Relaxed structures from a DFT study of interstitial Ru in HfO2 (P21/c)

They can include metastable forms, forms that only their symmetry keeps from distorting, and reference structures, such as a clean host or a free molecule. Many lattices were held, and may come from another functional. Learned potentials proposed many of the starting structures, and made any amorphous part.

A supercell with the defect (48 Hf, 96 O and 1 Ru atoms, charge +3, net moment 3 μB), relaxed in HSE06:
145
Lattice="-4.2489 10.3633 -5.2169 4.2489 10.3633 5.2169 11.0918 -5.1816 -5.2374" pbc="T T T"
Hf 7.725 5.391 -8.93
O 6.169 6.522 -7.958
O 6.651 3.841 -7.728
O 6.669 9.028 -7.743
O 8.472 0.86 -7.049
O 8.452 6.028 -7.023
O 3.372 6.065 -7.036
O 8.494 11.199 -7.05
Hf 5.096 4.972 -6.755
Hf 5.098 10.151 -6.782
Hf 7.284 2.363 -6.31
Hf 2.233 7.587 -6.306
Hf 7.298 7.558 -6.323
O 9.039 -1.719 -6.05
O 9.011 3.417 -6.042
O 3.898 3.475 -6.034
O -1.206 8.625 -6.034
O 9.049 8.606 -6.035
O 3.919 8.664 -6.02
O 10.863 -3.925 -5.35
O 10.854 1.24 -5.361
O 5.781 11.651 -5.388
O 5.715 1.262 -5.326
O 5.725 6.447 -5.344
O 10.724 6.37 -5.271
O 0.646 6.464 -5.331
O 0.687 11.601 -5.304
O 10.851 11.592 -5.341
O 6.207 3.925 -5.117
O 1.084 9.082 -5.116
O 6.219 9.134 -5.127
O 8.031 1.719 -4.417
O 2.936 6.92 -4.413
O 7.989 6.937 -4.397
O -2.169 12.07 -4.413
O 8.022 12.12 -4.432
O 2.959 12.104 -4.331
Hf 4.946 13.204 -4.324
Hf 9.786 -2.363 -4.158
Hf 9.756 2.789 -4.157
Hf 4.64 2.806 -4.146
Hf -0.503 7.958 -4.142
Hf 4.659 7.989 -4.146
Hf 9.682 7.988 -4.08
Hf -0.472 13.149 -4.136
Hf 9.772 13.169 -4.145
Hf 6.872 0.217 -3.688
Hf 11.997 0.197 -3.739
Hf 1.77 5.402 -3.689
Hf 6.859 5.389 -3.709
Hf 11.974 5.355 -3.673
Hf 1.669 10.436 -3.7
Hf 6.889 10.581 -3.71
Hf 11.973 10.576 -3.685
Hf 6.935 15.81 -3.711
O 3.497 14.658 -3.466
O 8.598 -0.86 -3.418
O 3.479 4.318 -3.414
O 8.598 4.327 -3.443
O -1.642 9.479 -3.411
O 3.455 9.513 -3.405
O 8.576 9.527 -3.418
O 8.617 14.698 -3.446
O 10.449 1.326 -2.759
O 5.273 11.73 -2.757
O 5.305 1.348 -2.711
O 0.192 6.51 -2.731
O 5.303 6.517 -2.722
O 10.413 6.524 -2.709
O 0.168 11.667 -2.67
O 10.401 11.699 -2.724
O 5.309 16.889 -2.722
Ru 2.987 12.955 -2.616
O 5.809 14.241 -2.561
O 5.786 -1.329 -2.5
O 0.673 3.834 -2.52
O 5.791 3.845 -2.498
O 10.905 3.839 -2.542
O 0.67 9.02 -2.509
O 5.782 9.031 -2.513
O 10.87 9.037 -2.491
O 0.707 14.177 -2.474
O 2.5 0.864 -1.816
O 7.618 0.886 -1.774
O 2.494 6.041 -1.802
O 7.612 6.041 -1.816
O 12.72 6.036 -1.808
O 7.576 11.232 -1.813
O 2.482 11.253 -1.764
O 2.523 16.394 -1.826
Hf 9.344 5.008 -1.577
Hf 4.208 -0.22 -1.542
Hf -0.894 4.965 -1.542
Hf 4.21 4.969 -1.531
Hf -0.957 10.098 -1.52
Hf 4.266 10.093 -1.51
Hf 9.322 10.166 -1.512
Hf -0.91 15.328 -1.521
Hf 4.31 15.473 -1.53
Hf 11.636 2.376 -1.171
Hf 1.338 2.375 -1.085
Hf 6.432 2.403 -1.123
Hf 1.319 7.545 -1.074
Hf 6.452 7.545 -1.098
Hf 11.562 7.575 -1.094
Hf 6.45 12.759 -1.095
Hf 1.319 17.919 -1.085
O 13.329 3.426 -0.854
Hf 1.031 12.703 -0.906
O 3.022 13.802 -0.899
O 3.073 3.437 -0.804
O 8.204 3.456 -0.809
O 8.158 8.638 -0.821
O 3.035 8.661 -0.804
O 4.867 6.443 -0.11
O 9.988 6.454 -0.11
O 4.846 11.626 -0.141
O 10.594 3.992 0.02
O 0.263 3.92 0.096
O 5.38 3.919 0.126
O 0.238 9.09 0.096
O 5.36 9.103 0.096
O 10.465 9.123 0.109
O 5.292 14.308 0.074
O 0.253 19.46 0.113
O 0.198 14.257 0.159
O 2.069 6.906 0.806
O 7.191 6.885 0.791
O 12.307 6.946 0.791
O 2.023 12.089 0.796
O 7.154 12.108 0.79
O 2.059 17.244 0.789
Hf 3.775 8.001 1.084
Hf 8.908 8 1.061
Hf 3.796 13.142 1.109
Hf 5.961 5.453 1.496
Hf 6.017 10.576 1.517
O 2.651 4.313 1.799
O 2.615 9.504 1.803
O 7.733 9.505 1.787
O 2.609 14.658 1.76
O 4.444 6.514 2.498
O 4.437 11.7 2.484
O 4.924 9.028 2.709
Hf 3.368 10.155 3.696
